Relaxed surfaces of Cu2ZnIn2S5 (Cm)

Miller indices refer to the conventional cell with roughly a = 20.5 Å, b = 3.9 Å, c = 5.5 Å, beta = 105.7°. A slab's termination, or an adsorbate's site, needn't be the most stable one. Unless it was free, the lattice is the bulk crystal's, which may come from another functional.

A (312) slab (12 Cu, 12 In, 30 S and 6 Zn atoms), relaxed in r2SCAN with the first 20 atoms held:
60
Lattice="9.5473 0 0 3.2331 11.2532 0 0 0 24.2901" pbc="T T F"
S 7.069 3.441 11.075
Cu 3.173 7.889 11.147
In 9.568 10.068 11.138
S 7.086 10.203 11.059
Cu 3.15 1.131 11.154
In 9.567 3.395 11.231
Zn 6.373 5.727 11.243
S 10.423 7.765 11.222
S 0.849 1.073 11.263
S 4.014 5.723 11.287
S 3.866 2.323 13.02
S 3.883 9.085 13.003
Cu 9.494 0.013 13.099
Cu 9.517 6.771 13.091
In 6.365 8.95 13.082
In 6.364 2.277 13.176
Zn 3.17 4.609 13.188
S 10.359 4.605 13.231
S 7.22 6.647 13.166
S 10.426 11.209 13.208
S 7.242 3.208 7.047
S 7.323 9.868 7.07
S 0.76 1.166 7.171
S 3.957 5.693 7.237
S 10.376 7.811 7.259
In 3.08 0.639 7.747
In 6.347 5.282 7.747
Cu 9.31 3.063 7.79
Cu 9.397 9.733 7.817
Zn 2.94 7.715 7.91
Cu 6.459 2.398 9.022
Cu 6.473 9.131 9.048
S 7.015 0.113 9.117
S 10.242 4.582 9.155
Zn 9.587 6.948 9.206
In 12.706 11.213 9.178
S 4.135 2.218 9.343
In 3.176 4.498 9.278
S 4.151 8.963 9.324
S 7.21 6.883 9.366
S 0.683 1.231 14.924
S 10.254 8.042 14.939
In 3.194 7.775 15.035
S 4.099 5.518 15.077
S 7.273 10.108 15.128
In 3.183 1.176 15.188
S 7.182 3.523 15.16
Zn 9.561 3.476 15.162
Cu 6.441 5.796 15.197
Cu 9.633 10.268 15.227
Cu 2.902 4.254 16.471
In 9.142 6.492 16.507
Cu 6.13 8.718 16.456
In 12.306 10.956 16.467
Zn 6.101 2.116 16.609
S 10.329 4.447 17.084
S 3.992 8.977 17.086
S 6.849 0.078 17.233
S 3.93 2.378 17.167
S 6.889 6.791 17.199

A (010) slab (12 Cu, 12 In, 30 S and 6 Zn atoms), relaxed in r2SCAN:
60
Lattice="5.4762 0 0 -0.0037 19.5117 0 0 0 24.1158" pbc="T T F"
S 1.238 1.957 6.942
S 1.506 9.585 6.927
S 1.565 13.596 6.946
S 1.241 5.856 6.991
S 1.474 17.732 7.127
Cu 0.374 3.88 7.631
In 0.437 15.647 7.634
Cu 0.358 0.065 7.712
Zn 0.31 7.795 7.652
In 0.454 11.562 7.745
In 2.649 1.902 8.89
In 2.723 5.827 8.92
Cu 2.549 9.79 8.989
Cu 2.637 13.661 9.017
S 4.069 7.952 9.15
S 3.943 11.711 9.148
Zn 2.714 17.728 9.088
S 4.191 3.883 9.164
S 3.961 15.597 9.156
S 4.165 19.472 9.216
S 1.168 1.974 10.994
S 1.191 5.873 10.995
S 1.445 9.701 11.019
S 1.467 13.658 11.03
Cu 5.432 0.01 11.136
Cu 5.42 3.912 11.103
Zn 5.435 7.917 11.085
S 1.397 17.689 11.086
In 5.425 11.649 11.241
In 5.472 15.658 11.208
In 2.689 1.894 12.875
In 2.736 5.902 12.908
S 4.137 7.934 13.03
Cu 2.692 9.766 12.979
Cu 2.68 13.668 13.013
Zn 2.695 17.673 13.031
S 4.207 3.902 13.086
S 3.904 11.73 13.122
S 3.928 15.629 13.121
S 4.181 19.457 13.096
S 1.429 9.716 14.9
S 1.207 1.955 14.968
S 1.225 5.841 14.96
Zn 5.454 7.972 15.028
S 1.451 13.639 14.952
S 1.329 17.708 14.966
Cu 5.289 0.034 15.127
Cu 5.377 3.905 15.099
In 5.385 11.658 15.226
In 5.459 15.583 15.196
In 3.194 1.806 16.371
Cu 3.094 9.821 16.403
In 3.177 5.892 16.482
Cu 3.11 13.636 16.485
Zn 3.047 17.551 16.464
S 4.214 7.976 16.988
S 3.977 15.612 17.125
S 4.305 3.84 17.17
S 3.974 11.713 17.174
S 4.243 19.341 17.189

A (20-1) slab (12 Cu, 12 In, 30 S and 6 Zn atoms), relaxed in r2SCAN with the first 30 atoms held:
60
Lattice="7.8206 0 0 1.9552 10.1323 0 0 0 30.1582" pbc="T T F"
Zn 1.955 1.015 11.389
Zn 5.865 1.015 11.389
S 3.91 9.057 12.335
S 7.821 9.057 12.335
Cu 1.955 4.903 12.443
Cu 5.865 4.903 12.443
S 1.955 2.676 13.115
S 5.865 2.676 13.115
Cu 1.955 8.662 13.485
Cu 5.865 8.662 13.485
S 1.955 6.439 14.147
S 5.865 6.439 14.147
In 3.91 2.218 14.609
In 7.821 2.218 14.609
S 1.955 10.007 15.386
S 5.865 10.007 15.386
In 3.91 6.099 15.645
In 7.821 6.099 15.645
S 3.91 3.749 16.541
S 7.821 3.749 16.541
Zn 3.91 9.668 16.662
Zn 7.821 9.668 16.662
S 3.91 7.578 17.608
S 7.821 7.578 17.608
Cu 1.955 3.425 17.715
Cu 5.865 3.425 17.715
S 1.955 1.197 18.388
S 5.865 1.197 18.388
Cu 1.955 7.183 18.758
Cu 5.865 7.183 18.758
S 1.954 3.847 7.582
S 5.863 4.034 7.586
Cu 1.956 5.933 7.91
S 5.867 7.714 8.773
S 1.958 7.814 8.891
Cu 1.946 9.923 9.016
In 3.983 3.818 9.069
In 7.745 3.848 9.068
Cu 5.874 9.792 9.172
S 3.909 1.525 10.174
S 7.821 1.553 10.173
In 3.999 7.499 10.443
In 7.739 7.505 10.44
S 3.904 5.148 11.203
S 7.826 5.159 11.209
S 1.956 4.948 19.415
S 5.865 4.941 19.43
In 3.908 0.846 19.917
In 7.822 0.844 19.917
S 1.95 8.608 20.611
S 5.861 8.61 20.61
In 3.895 4.65 21.001
In 7.834 4.648 20.999
Zn 3.905 7.821 21.579
Zn 7.811 7.819 21.575
S 3.746 2.271 21.9
S 7.984 2.269 21.899
Cu 5.865 2.232 22.009
S 3.918 6.097 22.893
S 7.825 6.096 22.892

A (100) slab (4 Cu, 4 In, 10 S and 2 Zn atoms), relaxed in r2SCAN with the first 8 atoms held:
20
Lattice="3.9103 0 0 0 5.4762 0 0 0 32.1134" pbc="T T F"
In 0 0.086 13.141
S 1.955 4.001 13.103
S 0 1.467 15.188
Zn 1.955 2.787 15.169
S 1.955 4.263 16.926
Cu 0 0 16.996
In 1.955 2.772 18.88
S 0 1.238 18.958
S 0 1.559 7.108
Cu 1.955 2.391 7.726
In 0 0.095 9.026
S 1.955 4.036 9.268
Cu 1.955 2.731 11.147
S 0 1.524 11.161
Cu 0 0.013 20.889
S 1.955 4.283 20.925
S 0 1.273 22.859
In 1.955 2.853 22.932
Zn 0 5.22 24.535
S 1.955 4.186 25.106
